Relaxed structures: C2/c CaAl4O7(11-1) on F-43m InSb(110)

2 cells of CaAl4O7(11-1) on 4 of InSb(110), with [112] along [1-1-2]; the film is strained by −1.8% and −4.7% in the plane and +2.7% along its normal. The learned potential PET-MAD placed the film on the substrate, for up to three pairs of terminations. DFT then relaxed up to 6 Å on each side of the interface, with the rest of the substrate held and the rest of the film rigid, and the same atoms of each slab alone.

The interface (64 Al, 16 Ca, 40 In, 112 O and 40 Sb atoms), relaxed in r2SCAN+rVV10:
272
Lattice="4.6157 6.5275 0 -13.847 6.5275 0 0 0 56" pbc="T T F"
Sb -9.231 5.098 7.304
Sb -4.616 5.098 7.304
Sb 0 5.098 7.304
Sb -9.231 11.625 7.304
In -6.927 3.734 8.121
In -2.311 3.734 8.121
In 2.305 3.734 8.121
In -6.927 10.262 8.121
In -9.225 6.472 9.805
In -4.609 6.472 9.805
In 0.006 6.472 9.805
In -9.225 13 9.805
Sb -2.302 1.583 9.899
Sb -11.533 8.11 9.899
Sb -6.917 8.11 9.899
Sb -2.302 8.11 9.899
In -6.923 3.264 12.174
In -2.308 3.264 12.174
In 2.308 3.264 12.174
Sb -9.231 4.896 12.174
Sb -4.616 4.896 12.174
Sb 0 4.896 12.174
In -6.924 9.791 12.174
Sb -9.231 11.423 12.174
In 0 0 14.481
Sb -2.308 1.632 14.481
In -9.231 6.527 14.481
In -4.616 6.527 14.481
In 0 6.527 14.481
Sb -11.539 8.159 14.481
Sb -6.924 8.159 14.481
Sb -2.308 8.159 14.481
In -6.923 3.264 16.789
In -2.308 3.264 16.789
In 2.308 3.264 16.789
Sb -9.231 4.896 16.789
Sb -4.616 4.896 16.789
Sb 0 4.896 16.789
In -6.924 9.791 16.789
Sb -9.231 11.423 16.789
In 0 0 19.097
Sb -2.308 1.632 19.097
In -9.231 6.527 19.097
In -4.616 6.527 19.097
In 0 6.527 19.097
Sb -11.539 8.159 19.097
Sb -6.924 8.159 19.097
Sb -2.308 8.159 19.097
In -6.923 3.264 21.405
In -2.308 3.264 21.405
In 2.308 3.264 21.405
Sb -9.231 4.896 21.405
Sb -4.616 4.896 21.405
Sb 0 4.896 21.405
In -6.924 9.791 21.405
Sb -9.231 11.423 21.405
In 0 0 23.713
Sb -2.308 1.632 23.713
In -9.231 6.527 23.713
In -4.616 6.527 23.713
In 0 6.527 23.713
Sb -11.539 8.159 23.713
Sb -6.924 8.159 23.713
Sb -2.308 8.159 23.713
In 2.261 3.399 25.86
In -2.244 3.273 26.019
Sb -4.678 4.764 26.014
Sb -0.01 5.002 26.018
Sb -9.179 11.396 25.979
Sb -9.244 4.854 26.076
In -6.906 9.691 26.083
In -2.391 9.631 26.206
In 0.175 0.51 27.734
In -4.746 6.887 27.852
In -9.329 6.619 28.298
Sb -11.428 8.535 28.257
Sb -2.342 1.575 28.36
Sb -7.041 8.266 28.496
Sb -2.28 7.933 28.613
In -0.383 5.676 28.774
O -1.852 2.778 29.93
O -9.646 5.903 30.296
Ca -5.823 10.042 30.854
Ca -3.6 3.938 30.991
Ca 1.41 6.586 31.069
Ca -11.141 7.647 31.137
O 0.204 8.374 31.162
O -6.75 6.139 31.302
Al -2.97 7.56 31.302
O -7.815 11.242 31.288
O -4.644 7.951 31.433
Al -0.97 2.417 31.454
O 0.735 2.685 31.451
O 2.668 4.692 31.581
Al -8.395 5.724 31.575
O -2.511 5.922 31.69
Al -9.502 10.722 31.72
O -1.275 0.767 31.924
O -9.5 9.008 31.853
O -4 10.578 31.985
Al -5.861 7.133 32.387
Al 1.355 3.929 32.488
O -1.839 3.443 32.624
O -2.198 8.497 32.613
Al -0.441 8.66 32.721
O 0.194 5.32 32.919
Al -1.615 5.144 32.99
O -8.929 6.607 33.003
Al -7.51 11.784 32.96
O -4.644 3.797 33.057
O -11.799 6.941 33.116
O -6.848 8.54 33.05
Al -8.616 8.29 33.175
Al -3.327 9.687 33.274
O -9.198 11.492 33.349
Al 3.631 6.403 33.367
O -5.329 6.399 33.876
O 1.657 3.14 33.988
O 0.333 7.841 34.034
O -6.375 11.021 33.964
Al -5.426 4.739 34.268
Al -12.406 8.01 34.33
O 2.394 5.765 34.364
O -4.406 8.924 34.388
O -0.236 1.004 34.535
O -7.065 4.133 34.499
Al 0.747 6.232 34.452
Al -6.066 9.403 34.451
O -2.051 5.511 34.672
O -9.095 8.801 34.781
Ca -2.885 2.95 34.913
Ca -9.881 6.186 35.033
Ca -3.876 6.999 35.547
Ca -10.753 10.314 35.547
O -4.559 4.49 35.787
O -11.544 7.662 35.809
Al -0.765 0.434 36.112
Al -7.689 3.698 36.112
O 0.242 5.879 36.106
O -6.681 9.143 36.106
Al -1.411 5.311 36.349
O 2.237 7.583 36.311
Al -8.335 8.575 36.349
O -4.687 10.847 36.311
O -1.515 3.633 36.645
O -8.439 6.897 36.645
O -2.677 8.629 36.575
O -9.601 11.893 36.575
O 0.044 1.384 37.4
O -6.88 4.648 37.4
Al -5.119 4.84 37.41
Al 1.046 6.881 37.364
Al -12.043 8.104 37.41
Al -5.877 10.145 37.364
O 2.038 3.289 37.658
O -2.08 6.215 37.665
O -4.886 6.553 37.658
O -9.004 9.479 37.665
Al -1.849 7.928 37.913
O -0.088 8.119 37.922
Al -8.773 11.192 37.913
O -7.011 11.383 37.922
Al -1.093 2.62 37.956
Al -8.016 5.884 37.956
O -4.293 4.139 38.749
O 1.469 5.873 38.679
O -11.216 7.403 38.749
O -5.454 9.136 38.679
O -2.279 1.923 39.015
Al 1.365 4.193 38.971
O -9.203 5.187 39.015
Al -5.558 7.457 38.971
Al -3.894 2.542 39.208
O -0.287 3.624 39.215
Al -10.818 5.806 39.208
O -7.21 6.888 39.215
O -2.334 8.362 39.537
O -9.257 11.626 39.537
Ca -3.055 5.748 39.747
Ca -9.979 9.012 39.747
Ca 2.91 6.545 40.308
Ca -4.013 9.809 40.308
O 2.189 3.933 40.513
O -4.734 7.197 40.513
O -4.471 2.141 40.834
Al -0.863 3.223 40.84
O -11.395 5.405 40.834
Al -7.787 6.487 40.84
O -2.477 3.845 41.04
O -9.4 7.108 41.04
Al -1.509 8.101 41.078
Al -8.433 11.365 41.078
O -0.467 1.627 41.304
O -7.391 4.891 41.304
O -1.613 6.423 41.373
O -8.537 9.687 41.373
Al -3.667 3.143 42.093
O -0.054 4.174 42.128
Al 1.706 4.366 42.138
Al -10.591 6.407 42.093
O -6.978 7.437 42.128
Al -5.217 7.629 42.138
O 1.94 6.078 42.387
O -2.178 9.004 42.394
O -4.984 9.342 42.387
O -9.102 12.268 42.394
Al 0.361 0.926 42.642
Al -6.563 4.19 42.642
O -4.801 4.381 42.651
Al -1.191 5.41 42.684
O -11.725 7.645 42.651
Al -8.114 8.674 42.684
O -3.244 2.135 43.407
O -10.168 5.398 43.407
O 2.456 3.654 43.513
O -4.468 6.918 43.513
O -2.396 4.703 43.73
Al 1.247 6.978 43.697
O -9.32 7.967 43.73
Al -5.676 10.241 43.697
O -0.421 6.454 43.922
O -7.345 9.718 43.922
Al -3.992 5.356 44.061
Al -10.915 8.62 44.061
O -0.129 1.281 44.261
O -7.052 4.544 44.261
Ca -3.171 8.544 44.409
Ca -10.095 11.808 44.409
Ca -1.761 2.779 44.913
Ca -8.685 6.043 44.913
O 2.033 6.644 45.254
O -4.89 9.908 45.254
Al -1.052 6.069 45.526
Al -7.976 9.333 45.526
O -2.72 6.566 45.626
O -9.643 9.83 45.626
O -4.654 5.002 45.728
O -11.578 8.265 45.728
Al 0.662 1 45.81
Al -6.261 4.264 45.81
O -0.593 4.461 45.938
O -7.517 7.725 45.938
O -1.762 9.123 46.111
O -8.685 12.387 46.111
O -2.99 2.458 46.757
O -9.913 5.721 46.757
O -0.266 6.947 46.842
Al 1.482 7.263 46.806
O -7.189 10.211 46.842
Al -5.441 10.527 46.806
O -0.253 1.919 46.953
Al 0.23 3.511 47.026
O -7.176 5.183 46.953
Al -3.643 6.049 47.027
Al -6.693 6.775 47.026
Al -10.566 9.313 47.027
Al -1.283 8.234 47.532
Al -8.206 11.498 47.532
O 1.808 3.826 47.609
O -5.115 7.09 47.609
Al -3.679 3.357 48.022
Al -10.602 6.621 48.022
O -3.104 4.914 48.182
O -2.737 7.526 48.196
O -10.028 8.178 48.182
O -9.661 10.789 48.196
Al 2.75 5.118 48.313
O 2.137 6.64 48.284
Al -4.174 8.382 48.313
O -4.786 9.904 48.284
O -5.063 2.672 48.677
O -11.986 5.936 48.677

The strained slab of C2/c CaAl4O7(11-1) alone (64 Al, 16 Ca and 112 O atoms), relaxed in r2SCAN+rVV10:
192
Lattice="4.6157 6.5275 0 -13.847 6.5275 0 0 0 32" pbc="T T F"
O -2.786 2.386 6.957
O -9.71 5.649 6.957
Ca -4.047 4.099 7.385
Ca 1.195 6.797 7.407
Ca -10.97 7.363 7.385
Ca -5.729 10.06 7.407
O 0.27 2.803 7.618
O -6.654 6.067 7.618
O -0.982 7.839 7.594
O -7.906 11.103 7.594
O 2.552 4.501 7.751
O -4.371 7.765 7.751
Al -1.363 2.315 8
Al -8.286 5.579 8
Al -2.689 7.334 8.052
Al -9.613 10.597 8.052
O -2.567 5.6 8.173
O -9.49 8.864 8.173
O 3.2 7.121 8.355
O -3.724 10.385 8.355
Al 1.201 3.804 8.676
Al -5.722 7.068 8.676
Al -0.67 8.444 9.241
Al -7.594 11.707 9.241
O 0.152 5.203 9.314
O -6.771 8.466 9.314
O -1.841 3.218 9.45
O -4.902 3.597 9.374
O -8.765 6.481 9.45
O -11.826 6.86 9.374
Al -1.633 4.923 9.498
Al -8.556 8.187 9.498
O -2.35 8.118 9.659
O -9.274 11.382 9.659
Al 3.581 6.302 9.791
Al -3.342 9.566 9.791
O 1.699 3.02 10.147
O -5.224 6.284 10.147
O 0.512 7.689 10.219
O -6.411 10.953 10.219
Al -5.475 4.665 10.629
Al -12.398 7.929 10.629
O 2.403 5.638 10.836
Al 0.757 6.088 10.813
O -4.521 8.901 10.835
Al -6.166 9.352 10.813
O -0.203 0.878 10.914
O -7.127 4.142 10.914
O -2.089 5.488 11.102
O -9.012 8.752 11.102
Ca -2.952 2.836 11.391
Ca -9.875 6.099 11.391
Ca -3.85 6.954 11.869
Ca -10.774 10.217 11.869
O -4.618 4.404 12.147
O -11.541 7.668 12.147
Al -0.79 0.375 12.492
Al -7.713 3.639 12.492
O 0.218 5.821 12.486
O -6.706 9.085 12.486
Al -1.436 5.253 12.729
O 2.213 7.524 12.691
Al -8.359 8.517 12.729
O -4.711 10.788 12.691
O -1.54 3.575 13.025
O -8.463 6.839 13.025
O -2.701 8.57 12.955
O -9.625 11.834 12.955
Al 1.022 6.823 13.745
Al -5.901 10.087 13.745
O 0.02 1.326 13.78
O -6.904 4.59 13.78
Al -5.143 4.782 13.79
Al -12.067 8.045 13.79
O 2.014 3.231 14.038
O -2.105 6.157 14.045
O -4.91 6.494 14.038
O -9.028 9.42 14.045
Al -1.117 2.562 14.336
Al -8.04 5.826 14.336
Al -1.873 7.87 14.293
O -0.112 8.061 14.302
Al -8.797 11.134 14.293
O -7.036 11.325 14.302
O -4.317 4.081 15.129
O 1.445 5.814 15.059
O -11.241 7.345 15.129
O -5.478 9.078 15.059
O -2.304 1.865 15.395
Al 1.341 4.135 15.351
O -9.227 5.128 15.395
Al -5.583 7.399 15.351
Al -3.918 2.484 15.589
O -0.311 3.566 15.595
Al -10.842 5.748 15.589
O -7.235 6.829 15.595
O -2.358 8.303 15.918
O -9.281 11.567 15.918
Ca -3.079 5.69 16.127
Ca -10.003 8.954 16.127
Ca 2.886 6.486 16.688
Ca -4.037 9.75 16.688
O 2.165 3.875 16.893
O -4.758 7.138 16.893
Al -0.887 3.165 17.221
Al -7.811 6.429 17.221
O 0.12 8.61 17.215
O -6.803 11.874 17.215
O -2.501 3.786 17.42
O -9.424 7.05 17.42
Al -1.534 8.043 17.458
Al -8.457 11.306 17.458
O -0.492 1.568 17.684
O -7.415 4.832 17.684
O -1.638 6.364 17.754
O -8.561 9.628 17.754
Al -3.691 3.085 18.473
O -0.078 4.115 18.508
Al 1.682 4.307 18.519
Al -10.615 6.349 18.473
O -7.002 7.379 18.508
Al -5.241 7.571 18.519
O 1.916 6.02 18.767
O -2.203 8.946 18.774
O -5.008 9.284 18.767
O -9.126 12.21 18.774
Al 0.337 0.868 19.022
Al -6.587 4.132 19.022
O -4.826 4.323 19.031
O -11.749 7.587 19.031
Al -1.215 5.351 19.065
Al -8.138 8.615 19.065
O -3.268 2.076 19.788
O -10.192 5.34 19.788
O 2.432 3.596 19.893
O -4.492 6.859 19.893
O -2.421 4.645 20.11
Al 1.223 6.919 20.078
O -9.344 7.908 20.11
Al -5.701 10.183 20.078
O -0.445 6.396 20.302
O -7.369 9.66 20.302
Al -4.016 5.298 20.441
Al -10.94 8.562 20.441
O -0.153 1.222 20.641
O -7.077 4.486 20.641
Ca -3.195 8.486 20.789
Ca -10.119 11.75 20.789
Ca -1.786 2.721 21.293
Ca -8.709 5.985 21.293
O 2.009 6.585 21.634
O -4.914 9.849 21.634
Al -1.077 6.011 21.906
Al -8 9.275 21.906
O -2.744 6.508 22.006
O -9.667 9.771 22.006
O -4.678 4.943 22.108
O -11.602 8.207 22.108
Al 0.638 0.942 22.19
Al -6.285 4.206 22.19
O -0.618 4.403 22.318
O -7.541 7.667 22.318
O -1.786 9.064 22.491
O -8.71 12.328 22.491
O -3.014 2.399 23.137
O -9.937 5.663 23.137
O -0.29 6.889 23.222
Al 1.458 7.205 23.186
O -7.214 10.153 23.222
Al -5.466 10.469 23.186
O -0.277 1.861 23.334
O -7.201 5.125 23.334
Al 0.206 3.453 23.407
Al -3.667 5.991 23.407
Al -6.717 6.717 23.407
Al -10.591 9.254 23.407
Al -1.307 8.176 23.912
Al -8.23 11.44 23.912
O 1.784 3.768 23.989
O -5.14 7.032 23.989
Al -3.703 3.299 24.402
Al -10.627 6.563 24.402
O -3.128 4.855 24.562
O -2.761 7.467 24.576
O -10.052 8.119 24.562
O -9.685 10.731 24.576
Al 2.725 5.059 24.693
O 2.113 6.582 24.664
Al -4.198 8.323 24.693
O -4.811 9.846 24.664
O -5.087 2.614 25.058
O -12.011 5.878 25.058
